Relaxed surfaces of LiRhSiO4 (Pnma)

Miller indices refer to the conventional cell with roughly a = 10.2 Å, b = 5.8 Å, c = 4.7 Å. A slab's termination, or an adsorbate's site, needn't be the most stable one. Unless it was free, the lattice is the bulk crystal's, which may come from another functional.

A (010) slab (8 Li, 32 O, 8 Rh and 8 Si atoms), relaxed in r2SCAN:
56
Lattice="4.7285 0 0 0 10.1595 0 0 0 25.7603" pbc="T T F"
Li 2.488 5.216 7.204
O 3.294 1.935 7.433
O 3.646 6.841 7.356
Si 2.629 0.923 8.507
O 3.801 4.505 8.462
O 1.304 5.992 8.524
Si 4.425 6.005 8.513
O 3.222 9.568 8.541
O 1.032 0.955 8.657
Rh 4.675 2.652 8.71
Rh 2.376 7.771 8.694
O 3.475 1.592 9.888
O 3.64 6.722 9.855
Li 4.686 10.069 9.856
Li 2.388 5.054 10.003
O 1.149 3.407 10.198
O 1.239 8.497 10.209
Rh 2.436 2.386 11.441
O 3.488 4.129 11.408
O 0.976 5.683 11.447
O 3.636 9.197 11.437
O 1.427 0.609 11.513
Si 0.362 4.183 11.458
Rh 4.69 7.471 11.452
Si 2.034 9.281 11.465
O 1.151 3.413 12.719
O 1.241 8.483 12.719
Li 0.015 0.034 12.857
Li 2.379 5.046 12.903
O 3.516 1.666 13.041
O 3.606 6.756 13.041
O 3.791 4.471 14.248
Si 2.726 0.896 14.303
Rh 0.071 2.694 14.319
O 1.271 6.043 14.323
Si 4.398 5.958 14.295
Rh 2.325 7.768 14.308
O 3.34 9.557 14.313
O 1.124 0.951 14.352
O 3.513 1.673 15.562
O 3.604 6.742 15.552
Li 0.023 0.026 15.757
O 1.11 3.488 15.873
Li 2.322 5.171 15.905
O 1.276 8.518 15.905
Rh 2.311 2.428 17.05
O 3.396 4.125 17.104
Rh 0.012 7.468 17.066
O 0.858 5.671 17.22
Si 2.06 9.234 17.247
O 3.669 9.247 17.236
O 1.436 0.575 17.298
Si 0.265 4.157 17.253
O 0.929 3.145 18.327
O 1.281 8.398 18.404
Li 0.124 10.023 18.556

A (010) slab (8 Li, 32 O, 8 Rh and 8 Si atoms), relaxed in r2SCAN with the first 22 atoms held:
56
Lattice="4.7285 0 0 0 10.1595 0 0 0 25.5992" pbc="T T F"
O 1.414 0.586 11.453
Rh 2.388 2.389 11.453
O 3.442 4.131 11.453
Si 0.315 4.179 11.453
O 0.951 5.666 11.453
Rh 4.704 7.469 11.453
O 3.65 9.21 11.453
Si 2.049 9.258 11.453
O 1.101 3.403 12.719
O 1.263 8.483 12.719
Li 0 0 12.88
Li 2.364 5.08 12.88
O 3.465 1.676 13.041
O 3.627 6.756 13.041
O 1.078 0.949 14.308
Si 2.68 0.901 14.308
Rh 0.024 2.691 14.308
O 3.778 4.494 14.308
O 1.286 6.029 14.308
Si 4.413 5.981 14.308
Rh 2.34 7.771 14.308
O 3.315 9.573 14.308
Li 4.606 0.17 7.24
Li 2.487 5.249 7.24
O 3.41 1.758 7.329
O 3.683 6.838 7.329
O 3.806 4.502 8.424
O 3.287 9.582 8.424
O 1.051 0.912 8.523
Si 2.659 0.928 8.52
O 1.313 5.991 8.523
Si 4.434 6.008 8.52
Rh 4.715 2.693 8.655
Rh 2.377 7.772 8.655
O 3.416 1.608 9.869
O 3.677 6.687 9.869
Li 4.727 0.036 10.058
Li 2.365 5.116 10.058
O 1.105 3.421 10.184
O 1.259 8.5 10.184
O 3.482 1.687 15.548
O 3.61 6.767 15.548
Li 0.011 0.09 15.891
O 1.105 3.45 15.871
Li 2.354 5.169 15.891
O 1.259 8.53 15.871
Rh 2.319 2.422 17.072
O 3.413 4.101 17.119
Rh 0.045 7.502 17.072
O 3.68 9.181 17.119
O 1.506 0.592 17.151
Si 0.284 4.165 17.246
O 0.858 5.672 17.151
Si 2.08 9.245 17.246
O 1.009 3.192 18.326
O 1.356 8.272 18.326

A (101) slab (12 Li, 48 O, 12 Rh and 12 Si atoms), relaxed in r2SCAN:
84
Lattice="5.7101 0 0 0 11.206 0 0 0 27.2007" pbc="T T F"
Li 0.049 1.553 7.385
Li 3.099 7.513 7.541
O 0.091 5.558 7.633
O 2.76 5.65 7.625
O 0.73 11.065 7.705
O 4.083 0.926 8.182
Rh 4.256 4.574 8.369
Si 1.394 5.911 8.533
Rh 4.488 10.235 8.507
O 4.446 8.174 8.636
O 1.563 7.533 8.758
O 5.508 2.96 8.919
O 2.945 3.091 8.984
Si 1.36 11.045 9.179
Si 4.157 2.039 9.364
O 2.693 10.093 9.469
O 4.311 5.717 9.948
O 0.148 10.082 9.907
O 1.413 5.189 10.02
Si 4.375 7.35 9.994
O 1.456 1.071 10.206
Rh 1.38 3.181 10.235
Rh 1.479 8.666 10.392
O 4.264 1.369 10.823
O 3.1 7.657 11.05
O 5.614 7.608 11.103
Li 2.834 5.617 11.415
Li 2.89 11.19 11.406
Li 0.061 0.049 11.498
Li 0.026 5.595 11.453
O 0.134 3.573 11.872
O 2.663 3.556 11.853
O 1.497 9.866 12.069
Rh 4.27 2.471 12.542
O 4.327 10.074 12.473
Rh 4.317 8.025 12.656
Si 1.412 3.929 12.906
O 4.284 6.008 12.865
O 1.424 5.545 12.986
O 3.028 0.977 13.256
O 5.564 1.01 13.271
Si 1.454 9.249 13.542
Si 4.309 11.167 13.659
O 0.173 8.233 13.945
O 2.709 8.201 13.93
O 4.279 3.665 14.215
O 1.429 3.203 14.335
Si 4.267 5.282 14.295
Rh 1.462 1.186 14.544
Rh 1.415 6.739 14.658
O 1.472 10.343 14.728
O 4.352 10.551 15.132
O 2.989 5.638 15.329
O 5.518 5.655 15.348
Li 2.881 3.616 15.748
Li 2.916 9.162 15.703
Li 5.689 3.594 15.786
Li 0.035 9.227 15.795
O 2.759 1.603 16.097
O 0.245 1.554 16.151
O 1.408 7.842 16.378
Rh 4.334 0.544 16.809
Rh 4.235 6.03 16.966
O 4.311 8.14 16.994
Si 1.52 1.861 17.207
O 4.268 4.022 17.18
O 1.456 3.494 17.253
O 3.004 10.335 17.293
O 5.548 10.323 17.732
Si 1.302 7.171 17.836
Si 4.215 9.371 18.021
O 0.09 6.119 18.217
O 2.653 6.25 18.281
O 4.418 1.677 18.443
O 1.591 1.036 18.565
Si 4.249 3.3 18.668
Rh 1.633 10.182 18.693
Rh 1.401 4.636 18.831
O 1.228 8.285 19.018
O 3.585 9.352 19.495
O 5.615 3.56 19.575
O 2.946 3.653 19.568
Li 0.244 1.698 19.66
Li 2.904 7.658 19.816

A (210) slab (12 Li, 48 O, 12 Rh and 12 Si atoms), relaxed in r2SCAN with the first 30 atoms held:
84
Lattice="4.7285 0 0 0 15.2852 0 0 0 25.7259" pbc="T T F"
Li 2.364 5.509 10.965
Li 0 13.152 10.965
O 0.951 6.966 11.476
O 1.414 14.608 11.476
O 3.465 1.234 11.718
O 3.627 8.877 11.718
Rh 0.024 2.855 11.801
Rh 2.34 10.498 11.801
O 1.101 4.516 12.325
O 1.263 12.158 12.325
O 3.442 5.945 12.623
Si 0.315 5.977 12.587
Si 2.049 13.62 12.587
O 3.65 13.588 12.623
Li 0 0 12.863
Li 2.364 7.643 12.863
O 1.078 1.697 13.103
Si 2.68 1.666 13.139
O 1.286 9.34 13.103
Si 4.413 9.308 13.139
O 3.465 3.127 13.401
O 3.627 10.77 13.401
Rh 2.388 4.787 13.925
Rh 4.704 12.43 13.925
O 1.101 6.408 14.008
O 1.263 14.051 14.008
O 3.315 0.677 14.25
O 3.778 8.32 14.25
Li 0 2.133 14.761
Li 2.364 9.776 14.761
Li 2.902 2.884 7.223
O 1.073 2.726 7.662
O 3.148 12.814 7.748
O 3.547 4.671 7.895
O 1.675 10.683 8.035
Rh 2.322 6.295 8.135
Rh 4.491 14.112 8.334
O 1.234 7.944 8.498
O 1.164 0.205 8.582
O 3.562 1.601 8.7
Si 0.455 1.728 8.714
O 3.629 9.203 8.832
Si 2.238 12.07 8.83
Si 2.041 9.341 8.874
Li 4.588 10.91 9.179
Li 2.248 3.413 9.348
Si 4.359 4.974 9.281
O 1.232 5.09 9.329
O 0.818 12.741 9.256
O 3.641 6.463 9.659
O 3.626 14.35 9.969
Rh 2.447 0.517 10.127
Rh 4.685 8.124 10.131
O 1.105 2.15 10.215
O 3.085 11.624 10.171
O 1.212 9.712 10.294
O 3.753 4.005 10.434
O 1.389 3.637 15.292
O 3.576 13.216 15.432
O 3.469 5.493 15.51
Rh 0.082 7.126 15.599
O 0.721 11.304 15.555
Rh 2.321 14.804 15.595
O 1.261 8.578 15.757
O 1.276 1.179 16.067
O 3.596 2.553 16.397
Si 1.994 2.669 16.444
Li 4.612 4.23 16.378
O 3.182 10.187 16.47
Li 2.223 12.018 16.547
Si 4.603 10.858 16.896
Si 4.405 13.587 16.852
O 1.265 13.724 16.894
Si 2.819 5.915 17.012
O 1.197 6.042 17.025
O 3.529 7.437 17.144
O 3.599 14.984 17.227
Rh 2.127 8.816 17.392
Rh 4.687 1.347 17.591
O 4.039 12.245 17.69
O 1.183 2.971 17.831
O 0.784 10.114 17.978
O 3.437 4.917 18.064
Li 0.537 4.758 18.503

A (121) slab (20 Li, 80 O, 20 Rh and 20 Si atoms), relaxed in r2SCAN with the first 48 atoms held:
140
Lattice="11.0471 0 0 4.0478 10.4493 0 0 0 26.2759" pbc="T T F"
O 5.074 3.982 11.138
O 2.496 5.111 11.102
Si 3.04 6.634 11.131
O 7.732 4.718 11.186
Rh 6.83 2.897 11.308
Rh 8.813 8.116 11.333
O 5.996 1.027 11.376
O 11.232 1.339 11.63
O 2.883 2.081 11.655
O 8.573 2.016 11.923
O 10.57 9.005 11.977
O 5.212 8.94 12.245
O 7.911 9.682 12.27
O 13.147 9.994 12.523
Rh 10.33 2.905 12.567
Rh 12.313 8.124 12.591
O 11.41 6.303 12.714
Si 5.056 4.387 12.769
O 5.599 5.91 12.797
O 3.022 7.039 12.761
O 8.712 6.975 13.029
Li 0 0 13.138
Li 5.524 0 13.138
Li 2.024 5.225 13.138
Li 7.547 5.225 13.138
Si 6.54 9.535 13.086
Si 8.555 0.914 13.19
O 6.383 3.474 13.247
O 12.073 3.41 13.515
O 9.496 4.54 13.479
Si 10.039 6.063 13.507
O 3.685 4.146 13.562
Rh 2.782 2.325 13.685
Rh 4.765 7.544 13.709
O 1.948 0.455 13.753
O 7.184 0.767 14.006
O 9.883 1.509 14.031
O 4.525 1.445 14.299
O 6.522 8.433 14.353
O 12.212 8.368 14.621
O 3.863 9.11 14.646
Rh 6.282 2.333 14.943
O 9.099 9.423 14.899
Rh 8.265 7.552 14.968
Si 12.055 3.815 15.145
O 7.362 5.731 15.09
O 10.021 6.468 15.137
O 12.599 5.338 15.174
O 5.688 3.232 7.206
O 0.716 0.901 7.495
O 13.265 10.111 7.504
O 6.114 0.659 7.779
Rh 7.27 4.072 8.034
O 13.707 7.084 7.966
O 8.565 7.445 7.986
Rh 9.601 9.211 8.014
O 11.157 8.132 8.087
Si 10.508 0.355 8.255
Li 7.985 0.915 8.324
Li 2.321 1.1 8.304
Si 5.535 2.065 8.315
Li 4.606 6.62 8.285
O 5.871 8.234 8.284
Si 2.21 5.636 8.394
Li 10.186 6.49 8.399
O 3.451 4.668 8.538
O 6.524 5.788 8.553
O 11.757 5.233 8.663
Si 7.147 7.308 8.703
O 9.112 4.548 8.791
Rh 12.834 8.732 8.904
Rh 10.853 3.354 9.011
O 9.812 1.647 9.08
O 4.149 1.9 9.131
O 6.885 2.614 9.28
O 14.669 9.638 9.518
O 1.561 2.578 9.59
O 9.243 9.522 9.91
O 11.948 10.242 9.908
O 2.132 0.111 10.133
Rh 3.321 3.469 10.18
Rh 5.33 8.711 10.18
O 4.397 6.888 10.316
Si 9.1 4.98 10.386
O 7.097 7.582 10.381
O 9.671 6.489 10.451
O 12.755 7.517 10.638
Li 9.589 0.542 10.727
Li 4.039 0.602 10.73
Si 10.601 10.112 10.739
Si 1.567 1.456 10.828
Li 11.554 5.845 10.81
Li 6.053 5.863 10.761
O 10.439 4.066 10.858
O 4.656 6.383 15.417
Si 13.528 8.993 15.448
Si 4.494 0.338 15.537
Li 3.541 4.604 15.466
Li 9.042 4.586 15.515
Li 11.056 9.848 15.546
Li 5.506 9.907 15.549
O 2.34 2.933 15.638
O 5.424 3.96 15.825
O 7.998 2.867 15.895
Si 5.995 5.469 15.89
O 10.698 3.561 15.96
Rh 9.765 1.738 16.096
Rh 11.774 6.98 16.096
O 12.963 10.338 16.143
O 3.147 0.207 16.368
O 5.852 0.928 16.366
O 13.534 7.871 16.685
O 0.426 0.811 16.758
O 8.21 7.836 16.996
O 10.946 8.55 17.145
O 5.283 8.802 17.196
Rh 4.242 7.095 17.265
Rh 2.261 1.717 17.371
O 5.983 5.901 17.485
Si 7.948 3.141 17.573
O 3.338 5.217 17.613
O 8.571 4.661 17.723
O 11.644 5.781 17.738
Li 4.909 3.959 17.877
Si 12.885 4.814 17.882
O 9.224 2.215 17.992
Li 10.489 3.83 17.991
Si 9.56 8.384 17.961
Li 12.774 9.349 17.972
Li 7.11 9.534 17.952
Si 4.587 10.094 18.021
O 3.938 2.317 18.189
Rh 7.825 6.377 18.242
Rh 5.494 1.239 18.262
O 6.529 3.004 18.29
O 1.388 3.366 18.31
O 8.981 9.79 18.497
O 1.83 0.338 18.772
O 14.378 9.548 18.781
O 9.407 7.217 19.07
